Relaxed structures: Pt2Al3 with Co on 2 of 8 Pt sites

The cell and atoms relaxed within their starting symmetry. The learned potential PET-MAD chose the sites of any additives.

The crystal (Al12Co2Pt6), relaxed in r2SCAN:
{"group": "C2/m", "cell": {"a": 10.246, "b": 8.301, "c": 8.83, "beta": 125.46}, "sites": [["Al", "4h", 0, 0.2377, 0.5], ["Al", "4i", 0.2285, 0, 0.3328], ["Al", "4i", 0.2391, 0, 0.993], ["Al", "4i", 0.2475, 0, 0.6534], ["Al", "8j", 0.0103, 0.2418, 0.1729], ["Co", "4i", 0.0106, 0, 0.6666], ["Pt", "4i", 0.0019, 0.5, 0.3363], ["Pt", "8j", 0.2488, 0.2495, 0.8312]]}
